Relaxed structures: BaMgAsF

In BaMgAsF, one As atom in 8 was replaced by Si, P or Ge. All runs used one cell of 32 atoms, in which the atoms and the lattice relaxed.

BaMgAsF (P4/nmm), relaxed in HISS:
{"group": "P4/nmm", "origin": 2, "cell": {"a": 4.382, "c": 9.639}, "sites": [["As", "2c", 0.25, 0.25, 0.8409], ["Ba", "2c", 0.25, 0.25, 0.3459], ["F", "2b", 0.25, 0.75, 0.5], ["Mg", "2a", 0.25, 0.75, 0]]}

Si substituting for As in BaMgAsF (P4/nmm), 1 in 8, spin-polarized, relaxed in r2SCAN:
{"group": "I4mm", "cell": {"a": 8.774, "c": 19.417}, "sites": [["As", "2a", 0, 0, 0.9203], ["As", "4b", 0, 0.5, 0.4208], ["As", "8c", 0.2485, 0.2485, 0.0807], ["Ba", "2a", 0, 0, 0.1753], ["Ba", "2a", 0, 0, 0.6722], ["Ba", "4b", 0, 0.5, 0.1724], ["Ba", "8c", 0.2495, 0.2495, 0.8261], ["F", "8d", 0, 0.2496, 0.7492], ["F", "8d", 0, 0.2527, 0.2497], ["Mg", "8d", 0, 0.2477, 0.5013], ["Mg", "8d", 0, 0.2495, 0.0001], ["Si", "2a", 0, 0, 0.4176]]}

Si substituting for As in BaMgAsF (P4/nmm), 1 in 8, spin-polarized, relaxed in PBEsol:
{"group": "I4mm", "cell": {"a": 8.702, "c": 19.141}, "sites": [["As", "2a", 0, 0, 0.9179], ["As", "4b", 0, 0.5, 0.4184], ["As", "8c", 0.2484, 0.2484, 0.0831], ["Ba", "2a", 0, 0, 0.1755], ["Ba", "2a", 0, 0, 0.6721], ["Ba", "4b", 0, 0.5, 0.1724], ["Ba", "8c", 0.2494, 0.2494, 0.8261], ["F", "8d", 0, 0.2495, 0.7491], ["F", "8d", 0, 0.2527, 0.2498], ["Mg", "8d", 0, 0.2475, 0.5012], ["Mg", "8d", 0, 0.2496, 0.0001], ["Si", "2a", 0, 0, 0.4154]]}

P substituting for As in BaMgAsF (P4/nmm), 1 in 8, relaxed in r2SCAN:
{"group": "I4mm", "cell": {"a": 8.777, "c": 19.191}, "sites": [["As", "2a", 0, 0, 0.92], ["As", "4b", 0, 0.5, 0.4197], ["As", "8c", 0.2496, 0.2496, 0.5797], ["Ba", "2a", 0, 0, 0.1721], ["Ba", "2a", 0, 0, 0.6731], ["Ba", "4b", 0, 0.5, 0.1728], ["Ba", "8c", 0.2494, 0.2494, 0.3274], ["F", "8d", 0, 0.2491, 0.2501], ["F", "8d", 0, 0.2503, 0.7503], ["Mg", "8d", 0, 0.2476, 0.4992], ["Mg", "8d", 0, 0.2505, 0.9999], ["P", "2a", 0, 0, 0.424]]}

P substituting for As in BaMgAsF (P4/nmm), 1 in 8, relaxed in PBEsol:
{"group": "I4mm", "cell": {"a": 8.709, "c": 18.912}, "sites": [["As", "2a", 0, 0, 0.9176], ["As", "4b", 0, 0.5, 0.4173], ["As", "8c", 0.2495, 0.2495, 0.582], ["Ba", "2a", 0, 0, 0.172], ["Ba", "2a", 0, 0, 0.6733], ["Ba", "4b", 0, 0.5, 0.1728], ["Ba", "8c", 0.2492, 0.2492, 0.3275], ["F", "8d", 0, 0.249, 0.25], ["F", "8d", 0, 0.2503, 0.7504], ["Mg", "8d", 0, 0.2476, 0.4991], ["Mg", "8d", 0, 0.2505, 0.9999], ["P", "2a", 0, 0, 0.4216]]}

P substituting for As in BaMgAsF (P4/nmm), 1 in 8, relaxed in HISS:
{"group": "I4mm", "cell": {"a": 8.744, "c": 19.254}, "sites": [["As", "2a", 0, 0, 0.9203], ["As", "4b", 0, 0.5, 0.42], ["As", "8c", 0.2496, 0.2496, 0.5793], ["Ba", "2a", 0, 0, 0.1721], ["Ba", "2a", 0, 0, 0.6731], ["Ba", "4b", 0, 0.5, 0.1728], ["Ba", "8c", 0.2494, 0.2494, 0.3274], ["F", "8d", 0, 0.2491, 0.2501], ["F", "8d", 0, 0.2503, 0.7503], ["Mg", "8d", 0, 0.2474, 0.4991], ["Mg", "8d", 0, 0.2505, 0.9999], ["P", "2a", 0, 0, 0.4243]]}

Ge substituting for As in BaMgAsF (P4/nmm), 1 in 8, spin-polarized, relaxed in r2SCAN:
{"group": "I4mm", "cell": {"a": 8.774, "c": 19.424}, "sites": [["As", "2a", 0, 0, 0.9204], ["As", "4b", 0, 0.5, 0.4209], ["As", "8c", 0.2485, 0.2485, 0.0808], ["Ba", "2a", 0, 0, 0.1753], ["Ba", "2a", 0, 0, 0.6722], ["Ba", "4b", 0, 0.5, 0.1724], ["Ba", "8c", 0.2493, 0.2493, 0.826], ["F", "8d", 0, 0.2495, 0.7491], ["F", "8d", 0, 0.2528, 0.2497], ["Ge", "2a", 0, 0, 0.4162], ["Mg", "8d", 0, 0.2483, 0.5016], ["Mg", "8d", 0, 0.2494, 0.0002]]}

Ge substituting for As in BaMgAsF (P4/nmm), 1 in 8, spin-polarized, relaxed in PBEsol:
{"group": "I4mm", "cell": {"a": 8.707, "c": 19.144}, "sites": [["As", "2a", 0, 0, 0.918], ["As", "4b", 0, 0.5, 0.4185], ["As", "8c", 0.2483, 0.2483, 0.0832], ["Ba", "2a", 0, 0, 0.1756], ["Ba", "2a", 0, 0, 0.6718], ["Ba", "4b", 0, 0.5, 0.1724], ["Ba", "8c", 0.249, 0.249, 0.8259], ["F", "8d", 0, 0.2494, 0.749], ["F", "8d", 0, 0.2529, 0.2499], ["Ge", "2a", 0, 0, 0.4139], ["Mg", "8d", 0, 0.2481, 0.5015], ["Mg", "8d", 0, 0.2495, 0.0002]]}
